Relaxed structures from a DFT study of these cases:
- a regular Si-Si bond with added H near the interface of SiO2 on Si(001) (model 3)
- a regular Si-Si bond near the interface of SiO2 on Si(001) (model 3)

They can include metastable forms and reference structures, such as a clean host or a free molecule. Learned potentials proposed many of the starting structures, and made any amorphous part.

A periodic cell (H7O69Si133, net moment 1 μB), relaxed in r2SCAN:
209
Lattice="10.8886 0 0 0 10.8886 0 0.5359 0.1607 30.0152" pbc="T T T"
O 2.817 8.196 0.155
O 8.323 2.708 0.25
Si 4.406 4.112 0.638
Si 1.663 7.104 0.613
Si 3.938 9.317 0.633
Si 1.293 1.292 0.723
Si 7.253 1.565 0.779
Si 9.436 3.778 0.842
Si 7.458 7.383 0.781
Si 9.148 9.103 0.758
Si 2.825 5.415 1.856
Si 2.838 0.041 1.976
Si 8.33 5.524 1.981
Si 0.099 8.211 1.981
Si 5.582 8.215 1.955
Si 5.682 2.777 2.064
Si 8.305 10.85 2.107
Si 0.047 2.621 2.185
Si 4.232 1.394 3.34
Si 1.493 4.092 3.332
Si 4.226 6.769 3.274
Si 6.987 4.171 3.411
Si 9.72 6.797 3.392
Si 1.464 9.575 3.357
Si 6.845 9.573 3.423
Si 9.633 1.273 3.532
Si 2.859 8.162 4.648
Si 2.861 2.747 4.705
Si 0.17 5.44 4.75
Si 5.563 5.478 4.735
Si 8.285 8.176 4.705
Si 5.537 0.051 4.778
Si 8.297 2.747 4.773
Si 0.152 10.855 4.827
Si 1.507 1.385 6.105
Si 6.919 1.403 6.126
Si 4.214 4.106 6.09
Si 9.686 4.085 6.114
Si 1.526 6.824 6.08
Si 6.934 6.833 6.098
Si 4.18 9.527 6.077
Si 9.638 9.505 6.124
Si 8.303 5.453 7.442
Si 0.135 8.154 7.448
Si 0.144 2.727 7.477
Si 5.566 2.761 7.468
Si 2.869 5.47 7.461
Si 5.565 8.198 7.45
Si 2.843 10.894 7.452
Si 8.295 10.912 7.461
Si 4.2 1.386 8.794
Si 9.654 1.376 8.844
Si 1.509 4.094 8.817
Si 6.947 4.108 8.826
Si 4.225 6.833 8.838
Si 9.672 6.796 8.809
Si 1.476 9.534 8.812
Si 6.921 9.563 8.817
Si 5.558 0.061 10.146
Si 8.29 8.164 10.126
Si 2.875 2.744 10.174
Si 8.291 2.748 10.201
Si 11.03 5.436 10.159
Si 5.6 5.468 10.183
Si 2.842 8.197 10.18
Si 11.019 10.889 10.177
Si 1.514 1.368 11.514
Si 6.868 1.418 11.55
Si 4.247 4.103 11.545
Si 1.506 6.775 11.521
Si 6.965 6.827 11.543
Si 9.629 9.51 11.493
Si 4.213 9.601 11.507
Si 9.671 4.115 11.554
Si 11.065 2.736 12.844
Si 10.96 8.095 12.808
Si 5.576 8.228 12.807
Si 8.2 10.845 12.783
Si 2.895 0.074 12.902
Si 2.909 5.46 12.891
Si 8.318 5.477 12.926
Si 5.564 2.795 12.984
Si 9.525 1.383 14.026
Si 1.524 9.407 14.04
Si 1.568 4.064 14.234
Si 4.276 6.905 14.207
Si 6.867 9.55 14.245
Si 9.683 6.803 14.335
Si 4.199 1.446 14.384
Si 6.961 4.182 14.351
Si 11.063 10.926 15.063
Si 8.362 2.709 15.545
Si 2.824 8.187 15.523
Si 11.102 5.396 15.591
Si 8.207 8.164 15.611
Si 5.741 5.762 15.651
Si 5.564 10.915 15.662
Si 3.042 2.998 15.773
O 1.088 0.948 16.03
H 10.47 10.093 16.344
Si 10.103 3.66 16.794
Si 7.224 1.181 16.905
Si 4.187 4.665 16.892
Si 1.761 6.595 16.887
Si 4.003 9.643 16.895
Si 9.161 9.617 17.084
Si 0.814 2.022 17.231
O 2.33 2.614 17.27
Si 6.893 7.106 17.267
O 8.335 10.951 17.45
O 2.983 5.652 17.451
H 3.095 10.571 17.628
O 6.685 2.004 18.207
H 9.701 4.014 18.167
O 4.975 4.051 18.182
O 1.006 7.283 18.167
Si 5.366 8.524 18.387
O 9.806 8.939 18.402
O 11.195 1.154 18.506
Si 6.266 3.408 18.896
O 7.532 4.431 18.921
O 9.56 6.357 18.995
Si 10.575 7.623 19.02
Si 7.966 5.99 19.149
O 5.999 9.793 19.246
O 4.751 7.502 19.527
Si 10.926 1.178 20.103
O 5.825 3.104 20.403
O 9.338 1.119 20.48
O 11.042 8.06 20.502
O 0.678 2.548 20.641
O 7.694 6.308 20.732
Si 5.66 10.368 20.732
O 0.708 10.713 20.713
O 4.676 0.758 20.77
O 3.248 2.913 21.041
Si 4.545 7.639 21.136
Si 4.715 2.305 21.254
O 1.581 4.925 21.391
Si 10.95 9.399 21.417
O 7.051 10.845 21.375
O 3.019 7.232 21.476
O 4.917 9.169 21.542
Si 8.608 0.221 21.632
Si 1.765 3.304 21.563
O 9.373 9.684 21.678
O 5.492 6.646 21.979
Si 6.99 6.085 22.184
Si 2.316 6.037 22.314
O 6.974 4.525 22.637
O 5.218 2.478 22.785
O 0.818 9.149 22.812
O 8.751 0.966 23.049
O 1.47 2.795 23.064
O 3.461 5.216 23.11
O 1.328 6.658 23.423
O 7.686 6.94 23.371
Si 6.202 3.471 23.611
H 1.911 3.208 23.815
Si 0.661 8.025 23.966
O 10.003 7.723 24.222
Si 8.103 1.194 24.507
O 7.216 2.548 24.463
Si 3.913 5.103 24.65
O 5.329 4.337 24.664
Si 8.575 7.196 24.702
O 7.202 10.782 24.915
O 2.736 4.202 25.317
O 4.05 6.564 25.314
O 1.332 8.546 25.321
O 9.334 1.419 25.529
O 8.729 5.795 25.515
O 7.96 8.346 25.672
O 5.444 8.818 25.72
H 2.797 10.551 25.813
Si 6.891 9.541 25.925
O 0.763 2.681 26.17
Si 4.548 7.646 26.418
Si 2.132 9.403 26.438
Si 2.041 3.558 26.627
Si 10.162 2.223 26.654
O 9.357 3.596 26.99
Si 8.978 5.177 26.995
O 3.253 8.384 27.057
O 3.133 2.605 27.336
O 5.307 4.138 27.42
O 6.938 10.171 27.423
O 5.406 6.817 27.523
O 1.645 4.771 27.608
O 1.101 9.949 27.56
O 5.386 1.432 27.741
O 10.198 6.018 27.683
O 7.614 5.359 27.835
O 10.357 1.179 27.885
Si 4.583 2.806 28.019
Si 6.029 5.434 28.102
Si 6.163 0.218 28.497
Si 0.585 5.524 28.566
Si 11.033 10.76 28.585
O 9.925 9.738 29.194
O 1.378 6.727 29.297
O 5.106 10.177 29.302
H 7.706 7.306 29.362
O 7.222 0.917 29.49
O 4.428 3.103 29.605
O 10.905 4.449 29.619
H 2.346 2.401 29.747
O 5.766 5.353 29.706
O 0.973 0.337 29.887

A periodic cell (H7O69Si133, charge -1), relaxed in r2SCAN:
209
Lattice="10.8886 0 0 0 10.8886 0 0.5359 0.1607 30.0152" pbc="T T T"
O 2.815 8.219 0.123
O 8.318 2.728 0.231
Si 4.42 4.125 0.624
Si 1.66 7.131 0.59
Si 3.939 9.34 0.595
Si 1.293 1.326 0.698
Si 9.155 9.125 0.733
Si 7.255 1.583 0.769
Si 9.425 3.801 0.827
Si 7.462 7.406 0.753
Si 2.824 5.431 1.821
Si 2.837 0.062 1.942
Si 5.581 8.236 1.92
Si 8.323 5.546 1.96
Si 0.102 8.233 1.962
Si 5.686 2.793 2.054
Si 8.31 10.867 2.087
Si 0.043 2.643 2.162
Si 4.225 6.786 3.24
Si 4.229 1.408 3.313
Si 1.492 4.112 3.302
Si 1.467 9.598 3.33
Si 6.989 4.19 3.395
Si 9.72 6.815 3.365
Si 6.844 9.589 3.392
Si 9.636 1.292 3.51
Si 2.858 8.177 4.619
Si 5.534 0.063 4.749
Si 2.858 2.763 4.674
Si 0.168 5.456 4.722
Si 5.558 5.495 4.709
Si 8.281 8.191 4.675
Si 8.297 2.762 4.752
Si 0.154 10.873 4.802
Si 1.522 6.84 6.049
Si 4.179 9.54 6.049
Si 1.509 1.403 6.079
Si 6.915 1.415 6.097
Si 4.209 4.119 6.059
Si 9.686 4.1 6.088
Si 6.932 6.848 6.069
Si 9.634 9.52 6.09
Si 5.56 2.771 7.44
Si 2.861 5.481 7.431
Si 8.3 5.466 7.415
Si 5.562 8.209 7.424
Si 11.017 8.168 7.42
Si 2.842 10.909 7.426
Si 8.287 10.919 7.433
Si 0.142 2.74 7.453
Si 4.202 1.394 8.774
Si 9.649 1.382 8.81
Si 1.504 4.109 8.794
Si 6.941 4.117 8.794
Si 4.219 6.842 8.804
Si 9.667 6.809 8.783
Si 1.469 9.55 8.78
Si 6.916 9.57 8.795
Si 5.555 0.064 10.143
Si 11.024 5.452 10.147
Si 8.284 8.171 10.113
Si 2.864 2.748 10.153
Si 8.287 2.754 10.171
Si 5.593 5.478 10.156
Si 2.839 8.212 10.15
Si 11.004 10.892 10.157
Si 1.497 1.374 11.491
Si 6.894 1.413 11.536
Si 4.242 4.109 11.515
Si 9.662 4.115 11.528
Si 1.497 6.813 11.501
Si 6.952 6.832 11.525
Si 9.62 9.512 11.487
Si 4.195 9.604 11.5
Si 11.028 2.72 12.837
Si 10.956 8.114 12.832
Si 5.582 8.251 12.811
Si 8.221 10.856 12.816
Si 2.91 5.488 12.861
Si 8.317 5.479 12.916
Si 2.835 10.936 12.902
Si 5.567 2.792 12.956
Si 9.619 1.306 14.088
Si 1.415 9.49 14.12
Si 1.533 4.095 14.159
Si 4.28 6.915 14.199
Si 4.184 1.419 14.315
Si 6.963 4.169 14.333
Si 9.623 6.848 14.334
Si 6.907 9.521 14.265
Si 8.339 2.646 15.521
Si 11.057 5.395 15.542
Si 2.782 8.19 15.498
Si 10.858 10.728 15.45
Si 3.052 3.029 15.637
Si 5.789 5.793 15.646
Si 5.532 10.901 15.621
Si 8.346 8.315 15.703
O 1.035 0.819 16.252
Si 10.084 3.627 16.73
Si 4.199 4.668 16.798
Si 1.736 6.565 16.847
Si 7.173 1.127 16.909
Si 4.017 9.594 16.877
O 2.367 2.68 17.125
Si 6.999 7.119 17.234
Si 9.5 9.875 17.208
Si 0.865 2.071 17.257
O 2.981 5.627 17.361
O 8.149 10.835 17.444
H 3.133 10.504 17.659
O 4.93 4.017 18.1
H 9.657 4.006 18.085
H 10.417 10.675 18.084
O 6.61 1.967 18.199
O 1.003 7.165 18.175
O 9.602 8.568 18.271
Si 5.414 8.476 18.357
O 0.587 1.669 18.788
Si 6.192 3.377 18.861
O 7.467 4.381 18.926
Si 10.527 7.469 18.984
Si 7.984 5.92 19.121
O 9.611 6.123 19.089
O 5.96 9.772 19.24
O 4.769 7.46 19.502
Si 10.916 1.233 20.219
O 9.295 1.09 20.422
O 5.69 3.113 20.362
O 11.01 8 20.447
O 0.659 10.673 20.633
O 7.656 6.309 20.688
Si 5.617 10.341 20.716
O 4.634 0.731 20.778
O 3.135 2.821 21.098
Si 4.531 7.604 21.099
Si 4.639 2.28 21.248
O 0.494 2.431 21.182
Si 10.903 9.353 21.321
O 3.01 7.153 21.43
O 7.004 10.825 21.377
O 4.864 9.141 21.522
Si 8.575 0.181 21.567
O 1.529 4.85 21.55
O 9.326 9.636 21.601
Si 1.732 3.237 21.801
O 5.483 6.649 21.988
Si 6.985 6.085 22.141
Si 2.323 6.011 22.346
O 6.971 4.521 22.593
O 0.772 9.134 22.733
O 5.193 2.484 22.766
O 8.77 0.908 22.999
O 3.496 5.218 23.137
O 7.703 6.93 23.333
O 1.68 2.805 23.352
O 1.391 6.695 23.471
Si 6.21 3.463 23.563
Si 0.666 8.061 23.927
H 2.174 3.304 24.008
O 10.023 7.713 24.228
Si 8.142 1.193 24.447
O 7.243 2.536 24.39
O 5.378 4.327 24.66
Si 3.982 5.127 24.661
Si 8.58 7.193 24.664
O 7.245 10.797 24.916
O 4.143 6.596 25.295
O 1.332 8.658 25.26
O 2.81 4.269 25.392
O 9.383 1.457 25.456
O 8.719 5.793 25.488
O 7.959 8.339 25.644
O 5.457 8.872 25.746
H 2.85 10.6 25.84
Si 6.925 9.559 25.915
O 0.785 2.738 26.2
Si 4.571 7.681 26.416
Si 2.148 9.444 26.408
Si 10.175 2.247 26.615
Si 2.074 3.591 26.659
O 9.342 3.6 26.968
Si 8.979 5.185 26.963
O 3.242 8.386 27.019
O 3.153 2.609 27.349
O 5.316 4.167 27.415
O 6.987 10.185 27.42
O 5.413 6.854 27.541
O 1.117 9.973 27.543
O 10.215 6.019 27.637
O 5.425 1.454 27.711
O 1.688 4.792 27.657
O 10.345 1.186 27.837
O 7.626 5.385 27.822
Si 4.612 2.82 28.006
Si 6.042 5.462 28.096
Si 6.185 0.231 28.473
Si 0.583 5.55 28.555
Si 11.036 10.784 28.551
O 9.937 9.759 29.17
O 1.348 6.772 29.285
H 7.72 7.328 29.333
O 5.108 10.195 29.26
O 7.223 0.926 29.488
O 4.467 3.103 29.595
O 10.888 4.482 29.606
H 2.361 2.445 29.74
O 5.785 5.369 29.701
O 0.971 0.386 29.849

A periodic cell (H7O69Si133, net moment 1 μB), relaxed in r2SCAN:
209
Lattice="10.8886 0 0 0 10.8886 0 0.5359 0.1607 30.0152" pbc="T T T"
O 2.811 8.211 0.125
O 8.321 2.727 0.234
Si 4.408 4.115 0.641
Si 1.652 7.124 0.578
Si 3.93 9.334 0.601
Si 1.281 1.321 0.708
Si 9.146 9.112 0.732
Si 7.255 1.584 0.767
Si 9.429 3.8 0.825
Si 7.456 7.396 0.751
Si 2.816 5.43 1.82
Si 2.833 0.057 1.943
Si 5.58 8.232 1.917
Si 8.325 5.543 1.958
Si 0.1 8.228 1.952
Si 5.69 2.789 2.057
Si 8.312 10.865 2.076
Si 0.048 2.652 2.167
Si 4.226 6.781 3.231
Si 4.236 1.4 3.308
Si 1.498 4.115 3.304
Si 1.467 9.588 3.323
Si 6.995 4.185 3.39
Si 9.727 6.811 3.358
Si 6.85 9.588 3.382
Si 9.64 1.286 3.498
Si 2.865 8.173 4.608
Si 5.545 0.061 4.741
Si 2.87 2.762 4.663
Si 8.307 2.758 4.74
Si 0.177 5.458 4.718
Si 5.565 5.494 4.696
Si 8.297 8.196 4.661
Si 0.158 10.869 4.788
Si 4.223 4.114 6.049
Si 1.537 6.837 6.043
Si 6.948 6.851 6.04
Si 4.191 9.534 6.031
Si 1.519 1.397 6.053
Si 6.929 1.412 6.087
Si 9.698 4.096 6.072
Si 9.65 9.519 6.087
Si 0.162 2.736 7.426
Si 5.578 2.771 7.427
Si 2.882 5.478 7.42
Si 8.315 5.475 7.383
Si 0.153 8.169 7.412
Si 5.585 8.207 7.396
Si 2.852 10.906 7.396
Si 8.307 10.923 7.426
Si 4.208 1.386 8.741
Si 9.681 1.387 8.794
Si 1.521 4.097 8.77
Si 6.964 4.135 8.762
Si 4.257 6.838 8.779
Si 9.682 6.807 8.758
Si 1.505 9.546 8.769
Si 6.933 9.564 8.771
Si 5.559 0.057 10.1
Si 2.885 2.741 10.128
Si 8.326 2.792 10.127
Si 11.046 5.448 10.112
Si 5.62 5.478 10.144
Si 2.898 8.209 10.127
Si 8.302 8.165 10.09
Si 11.037 10.889 10.139
Si 6.894 1.457 11.424
Si 1.551 6.792 11.437
Si 1.538 1.362 11.478
Si 4.26 4.103 11.488
Si 9.692 4.138 11.52
Si 6.984 6.829 11.52
Si 9.645 9.506 11.452
Si 4.253 9.585 11.502
Si 8.21 10.919 12.678
Si 11.074 2.735 12.801
Si 2.933 5.476 12.836
Si 11.033 8.095 12.755
Si 5.639 8.232 12.845
Si 5.607 2.795 12.903
Si 8.346 5.498 12.932
Si 2.893 10.925 12.888
Si 9.584 1.356 13.972
Si 1.471 9.461 14.081
Si 1.579 4.075 14.155
Si 4.284 6.89 14.197
Si 6.986 9.614 14.205
Si 4.281 1.397 14.275
Si 6.975 4.157 14.313
Si 9.755 6.831 14.305
Si 10.565 10.486 15.152
Si 8.834 8.737 15.396
Si 8.333 2.624 15.498
Si 2.762 8.129 15.506
Si 2.987 2.836 15.614
Si 11.091 5.323 15.578
Si 5.731 5.702 15.641
Si 5.588 10.876 15.653
O 11.048 0.24 16.582
O 2.117 1.993 16.741
Si 10.082 3.535 16.735
Si 4.153 4.498 16.837
Si 3.952 9.611 16.825
Si 1.751 6.485 16.899
Si 7.23 1.121 16.953
Si 0.584 1.683 17.192
O 2.963 5.493 17.383
Si 6.753 7.059 17.367
H 3.041 10.576 17.495
O 8.298 10.91 17.557
Si 8.68 9.319 17.66
O 4.941 3.932 18.144
H 9.677 3.945 18.095
O 6.705 1.984 18.231
O 1.082 7.052 18.271
O 10.138 8.933 18.299
Si 5.184 8.487 18.412
H 7.792 8.798 18.721
O 0.495 1.443 18.774
Si 6.24 3.369 18.915
O 7.485 4.418 18.962
O 9.505 6.391 18.955
Si 10.643 7.561 19.027
Si 7.922 5.988 19.172
O 5.752 9.794 19.259
O 4.507 7.514 19.554
Si 10.919 1.168 20.275
O 5.749 3.069 20.409
O 9.301 1.019 20.475
O 11.05 7.972 20.54
O 7.712 6.31 20.764
Si 5.559 10.324 20.781
O 0.681 10.643 20.768
O 4.615 0.733 20.893
O 0.532 2.446 21.099
O 3.168 2.877 21.079
Si 4.435 7.606 21.174
Si 4.649 2.297 21.301
O 7.01 10.734 21.34
Si 10.926 9.316 21.443
Si 8.562 0.12 21.617
O 1.507 4.848 21.593
O 2.931 7.191 21.587
O 4.846 9.119 21.611
O 9.339 9.588 21.681
Si 1.747 3.235 21.788
O 5.442 6.59 21.914
Si 6.949 6.08 22.178
Si 2.275 5.989 22.444
O 6.966 4.518 22.627
O 5.17 2.516 22.822
O 0.784 9.077 22.85
O 8.71 0.885 23.026
O 3.482 5.199 23.18
O 1.689 2.737 23.317
O 7.58 6.95 23.395
Si 6.207 3.477 23.618
O 1.327 6.611 23.589
H 2.179 3.207 24
Si 0.607 7.988 24.029
O 9.941 7.673 24.209
O 7.23 2.534 24.433
Si 8.107 1.176 24.487
O 5.387 4.356 24.706
Si 3.964 5.107 24.708
Si 8.508 7.179 24.702
O 7.199 10.785 24.938
O 4.086 6.58 25.342
O 2.807 4.203 25.398
O 1.212 8.55 25.4
O 9.36 1.424 25.481
O 8.658 5.772 25.507
O 7.933 8.334 25.692
O 5.426 8.854 25.763
H 2.772 10.518 25.757
Si 6.888 9.548 25.944
O 0.761 2.711 26.203
Si 4.543 7.67 26.448
Si 2.104 9.407 26.443
Si 10.152 2.229 26.633
Si 2.048 3.562 26.67
O 9.32 3.584 26.973
Si 8.947 5.165 26.98
O 3.224 8.385 27.06
O 3.115 2.589 27.39
O 5.268 4.166 27.438
O 6.961 10.181 27.441
O 1.66 4.791 27.633
O 10.184 6.008 27.641
O 5.401 6.848 27.562
O 1.139 10.008 27.595
O 5.404 1.457 27.721
O 7.599 5.354 27.848
O 10.323 1.185 27.866
Si 4.58 2.812 28.03
Si 6.016 5.451 28.116
Si 6.165 0.238 28.486
Si 0.567 5.548 28.545
Si 11.017 10.788 28.583
O 9.921 9.739 29.168
O 1.34 6.768 29.272
H 7.715 7.314 29.331
O 5.09 10.203 29.274
O 7.211 0.934 29.491
O 4.449 3.088 29.622
O 10.891 4.478 29.606
H 2.339 2.412 29.72
O 5.766 5.362 29.721
O 0.91 0.384 29.909

A periodic cell (H7O69Si133, charge +1), relaxed in r2SCAN:
209
Lattice="10.8886 0 0 0 10.8886 0 0.5359 0.1607 30.0152" pbc="T T T"
O 2.814 8.196 0.148
O 8.321 2.711 0.239
Si 4.399 4.11 0.622
Si 1.658 7.104 0.595
Si 3.935 9.318 0.618
Si 1.287 1.286 0.708
Si 9.141 9.101 0.737
Si 7.25 1.567 0.76
Si 9.436 3.779 0.824
Si 7.452 7.38 0.76
Si 2.819 5.414 1.839
Si 5.579 8.212 1.936
Si 2.834 0.039 1.962
Si 5.677 2.776 2.046
Si 8.325 5.524 1.961
Si 0.092 8.211 1.961
Si 8.299 10.849 2.086
Si 0.045 2.621 2.169
Si 4.229 1.393 3.321
Si 1.488 4.093 3.313
Si 4.22 6.766 3.254
Si 1.457 9.573 3.339
Si 6.983 4.17 3.391
Si 9.715 6.796 3.37
Si 6.841 9.572 3.401
Si 9.628 1.271 3.509
Si 2.853 8.158 4.628
Si 2.856 2.746 4.684
Si 0.164 5.44 4.73
Si 5.558 5.475 4.715
Si 8.28 8.175 4.683
Si 5.533 0.048 4.757
Si 8.293 2.745 4.751
Si 0.142 10.852 4.807
Si 1.497 1.386 6.08
Si 6.916 1.4 6.104
Si 4.208 4.102 6.07
Si 9.68 4.086 6.092
Si 1.522 6.821 6.061
Si 6.928 6.833 6.073
Si 4.174 9.525 6.054
Si 9.631 9.5 6.107
Si 5.562 2.756 7.448
Si 2.863 5.466 7.445
Si 8.297 5.455 7.42
Si 0.132 8.149 7.434
Si 5.558 8.194 7.431
Si 2.83 10.891 7.424
Si 8.286 10.907 7.445
Si 0.139 2.729 7.459
Si 4.186 1.38 8.764
Si 9.651 1.372 8.821
Si 1.505 4.09 8.806
Si 6.94 4.111 8.801
Si 4.22 6.83 8.82
Si 9.667 6.79 8.794
Si 1.474 9.532 8.794
Si 6.913 9.555 8.802
Si 8.292 8.162 10.12
Si 5.522 10.93 10.129
Si 2.874 2.735 10.163
Si 8.284 2.746 10.176
Si 11.027 5.434 10.164
Si 5.595 5.468 10.173
Si 2.838 8.194 10.173
Si 11.016 10.887 10.167
Si 1.527 1.348 11.509
Si 6.823 1.434 11.497
Si 4.234 4.107 11.532
Si 1.491 6.796 11.525
Si 6.967 6.824 11.532
Si 9.624 9.52 11.49
Si 4.193 9.587 11.525
Si 9.662 4.096 11.551
Si 8.136 10.856 12.739
Si 5.59 8.226 12.824
Si 11.106 2.733 12.853
Si 2.904 5.469 12.892
Si 8.321 5.469 12.934
Si 10.951 8.116 12.851
Si 5.552 2.797 12.983
Si 2.875 10.945 12.954
Si 9.431 1.487 13.9
Si 1.534 9.382 14.131
Si 4.319 6.862 14.212
Si 1.573 4.08 14.253
Si 9.667 6.809 14.346
Si 6.889 9.544 14.266
Si 4.216 1.428 14.391
Si 6.96 4.172 14.352
H 9.944 0.116 14.599
Si 2.88 8.127 15.543
Si 8.367 2.71 15.573
Si 11.104 5.416 15.608
Si 11.07 10.501 15.618
Si 5.768 5.745 15.694
Si 8.265 8.206 15.658
Si 5.585 10.91 15.69
Si 3.046 2.973 15.771
O 0.858 1.033 15.966
Si 10.095 3.706 16.822
Si 7.268 1.147 16.942
Si 4.205 4.621 16.912
Si 1.791 6.566 16.927
Si 4.015 9.628 16.901
Si 9.384 9.696 17.029
Si 0.767 2.045 17.248
O 2.318 2.535 17.232
Si 6.92 7.135 17.281
O 8.392 10.934 17.435
O 2.991 5.59 17.474
H 3.052 10.554 17.568
O 6.763 1.996 18.234
O 4.993 3.979 18.18
H 9.642 4.068 18.17
O 1.05 7.252 18.204
Si 5.38 8.539 18.413
O 9.893 8.948 18.38
O 11.181 1.146 18.508
Si 6.301 3.393 18.918
O 7.531 4.457 18.919
O 9.574 6.376 18.996
Si 10.607 7.632 19.034
Si 7.983 6.01 19.167
O 6.002 9.814 19.255
O 4.764 7.506 19.533
Si 10.935 1.181 20.117
O 5.86 3.092 20.419
O 9.35 1.133 20.496
O 11.058 8.063 20.52
O 0.706 2.556 20.614
O 7.708 6.32 20.744
O 0.72 10.716 20.718
O 4.679 0.765 20.784
Si 5.667 10.379 20.751
O 3.271 2.938 21.021
Si 4.552 7.642 21.147
Si 4.726 2.313 21.266
O 1.587 4.933 21.385
Si 10.96 9.405 21.432
O 7.061 10.855 21.383
O 3.024 7.238 21.474
O 4.928 9.172 21.548
Si 8.617 0.229 21.645
Si 1.785 3.313 21.55
O 9.383 9.691 21.68
O 5.499 6.644 21.979
Si 6.997 6.09 22.196
Si 2.32 6.043 22.314
O 6.985 4.529 22.642
O 5.217 2.491 22.797
O 0.825 9.16 22.828
O 1.492 2.784 23.043
O 8.759 0.973 23.06
O 3.466 5.221 23.106
O 1.331 6.664 23.421
O 7.686 6.952 23.377
Si 6.209 3.481 23.622
H 1.925 3.191 23.802
Si 0.665 8.028 23.974
O 10.007 7.723 24.224
Si 8.1 1.196 24.515
O 7.218 2.553 24.471
Si 3.912 5.107 24.648
O 5.336 4.354 24.668
Si 8.579 7.201 24.707
O 7.196 10.783 24.909
O 2.739 4.194 25.304
O 4.035 6.566 25.318
O 1.334 8.54 25.333
O 9.325 1.411 25.545
O 8.725 5.796 25.514
O 7.966 8.351 25.677
O 5.446 8.812 25.708
H 2.796 10.556 25.805
Si 6.889 9.541 25.917
O 0.758 2.68 26.156
Si 4.546 7.649 26.413
Si 2.138 9.408 26.437
Si 2.035 3.557 26.612
Si 10.161 2.224 26.655
O 9.359 3.598 26.994
Si 8.973 5.177 26.992
O 3.262 8.396 27.062
O 3.121 2.605 27.333
O 5.296 4.14 27.417
O 6.931 10.171 27.416
O 5.405 6.82 27.519
O 1.638 4.774 27.588
O 1.11 9.957 27.564
O 5.378 1.435 27.731
O 10.187 6.022 27.686
O 7.608 5.354 27.834
O 10.367 1.191 27.893
Si 4.572 2.807 28.008
Si 6.024 5.434 28.093
Si 6.156 0.221 28.482
Si 0.583 5.526 28.55
Si 11.031 10.761 28.579
O 9.918 9.736 29.177
O 1.377 6.729 29.282
H 7.699 7.302 29.343
O 5.101 10.185 29.296
O 7.216 0.92 29.477
O 4.418 3.099 29.598
O 10.916 4.45 29.614
H 2.338 2.384 29.722
O 5.76 5.354 29.701
O 0.956 0.323 29.901
